Relaxed crystal structures

NpCoC (P42/mmc), relaxed in r2SCAN:
{"group": "P4_2/mmc", "cell": {"a": 3.67, "c": 6.975}, "sites": [["Np", "2e", 0, 0, 0.25], ["Co", "2b", 0.5, 0.5, 0], ["C", "2c", 0, 0.5, 0]]}

PaCoC (P42/mmc), relaxed in r2SCAN:
{"group": "P4_2/mmc", "cell": {"a": 3.681, "c": 6.698}, "sites": [["Pa", "2e", 0, 0, 0.25], ["Co", "2b", 0.5, 0.5, 0], ["C", "2c", 0, 0.5, 0]]}

PaCuC (P42/mmc), no spin, relaxed in r2SCAN:
{"group": "P4_2/mmc", "cell": {"a": 3.82, "c": 6.382}, "sites": [["Pa", "2e", 0, 0, 0.25], ["Cu", "2b", 0.5, 0.5, 0], ["C", "2c", 0, 0.5, 0]]}

TaCoSn (F-43m), relaxed in PBEsol:
{"group": "F-43m", "cell": {"a": 5.891}, "sites": [["Ta", "4a", 0, 0, 0], ["Sn", "4b", 0.5, 0.5, 0.5], ["Co", "4c", 0.25, 0.25, 0.25]]}

ThCo2C2 (I4/mmm), relaxed in r2SCAN:
{"group": "I4/mmm", "cell": {"a": 3.347, "c": 10.513}, "sites": [["Th", "2a", 0, 0, 0], ["Co", "4d", 0, 0.5, 0.25], ["C", "4e", 0, 0, 0.3462]]}

UCo2B2 (I4/mmm), relaxed in PBEsol:
{"group": "I4/mmm", "cell": {"a": 3.533, "c": 8.568}, "sites": [["U", "2a", 0, 0, 0], ["Co", "4d", 0, 0.5, 0.25], ["B", "4e", 0, 0, 0.3817]]}
